Relaxed structures: P4/nmm HfSiS(001) on R-3m LiPb(10-11)

1 cell of HfSiS(001) on 1 of LiPb(10-11), with [010] along [1-10-1]; the film is strained by +0.3% and +0.0% in the plane and +0.1% along its normal. The learned potential PET-MAD placed the film on the substrate, for up to three pairs of terminations. DFT then relaxed up to 6 Å on each side of the interface, with the rest of the substrate held and the rest of the film rigid, and the same atoms of each slab alone.

The interface (4 Hf, 4 Li, 4 Pb, 4 S and 4 Si atoms), relaxed in r2SCAN+rVV10:
20
Lattice="3.5212 0 0 0.0095 3.5211 0 0 0 43.2" pbc="T T F"
Pb 1.78 1.781 7.584
Li 0.02 0.022 9.328
Pb 1.784 1.782 10.934
Li 0.019 0.019 12.681
Pb 1.78 1.775 14.441
Li 0.017 0.012 16.086
Pb 1.785 1.771 17.744
Li 0.023 0.009 19.517
S 0.03 1.769 21.412
Hf 1.786 0.008 22.507
Si 0.026 0.008 24.581
Si 1.791 1.769 24.589
Hf 0.031 1.769 26.733
S 1.787 0.008 27.623
S 0.031 1.769 29.558
Hf 1.787 0.008 30.448
Si 0.024 0.009 32.575
Si 1.791 1.769 32.575
Hf 0.032 1.768 34.693
S 1.788 0.008 35.67

The slab of R-3m LiPb(10-11) alone (4 Li and 4 Pb atoms), relaxed in r2SCAN+rVV10:
8
Lattice="3.5212 0 0 0.0095 3.5211 0 0 0 25.6" pbc="T T F"
Pb 1.78 1.781 6.904
Li 0.02 0.022 8.648
Pb 1.784 1.782 10.254
Li 0.019 0.019 12.001
Pb 1.78 1.775 13.761
Li 0.015 0.013 15.494
Pb 1.781 1.772 17.201
Li 0.016 0.012 18.735

The strained slab of P4/nmm HfSiS(001) alone (4 Hf, 4 S and 4 Si atoms), relaxed in r2SCAN+rVV10:
12
Lattice="3.5212 0 0 0.0095 3.5211 0 0 0 28" pbc="T T F"
S 0.033 1.766 6.887
Hf 1.789 0.005 7.866
Si 0.028 0.005 9.996
Si 1.794 1.766 9.996
Hf 0.033 1.766 12.14
S 1.789 0.005 13.03
S 0.033 1.766 14.965
Hf 1.789 0.005 15.855
Si 0.026 0.006 17.982
Si 1.793 1.766 17.982
Hf 0.035 1.765 20.1
S 1.791 0.005 21.077

The interface (4 Hf, 4 Li, 4 Pb, 4 S and 4 Si atoms), relaxed in r2SCAN+rVV10:
20
Lattice="3.5212 0 0 0.0095 3.5211 0 0 0 43.2" pbc="T T F"
Li 0.028 0.03 7.297
Pb 1.792 1.791 8.777
Li 0.03 0.029 10.52
Pb 1.789 1.784 12.247
Li 0.019 0.019 14.008
Pb 1.787 1.778 15.752
Li 0.024 0.018 17.369
Pb 1.789 1.776 19.138
S 0.032 0.036 21.742
Hf 1.798 1.797 22.703
Si 1.793 0.037 24.836
Si 0.037 1.798 24.836
Hf 0.032 0.037 26.986
S 1.797 1.798 27.876
S 0.032 0.037 29.811
Hf 1.797 1.798 30.701
Si 1.792 0.038 32.828
Si 0.035 1.798 32.829
Hf 0.034 0.037 34.946
S 1.799 1.798 35.923

The slab of R-3m LiPb(10-11) alone (4 Li and 4 Pb atoms), relaxed in r2SCAN+rVV10:
8
Lattice="3.5212 0 0 0.0095 3.5211 0 0 0 25.6" pbc="T T F"
Li 0.028 0.03 6.893
Pb 1.792 1.791 8.373
Li 0.03 0.029 10.116
Pb 1.789 1.784 11.843
Li 0.019 0.019 13.604
Pb 1.781 1.776 15.356
Li 0.015 0.015 16.961
Pb 1.777 1.777 18.707
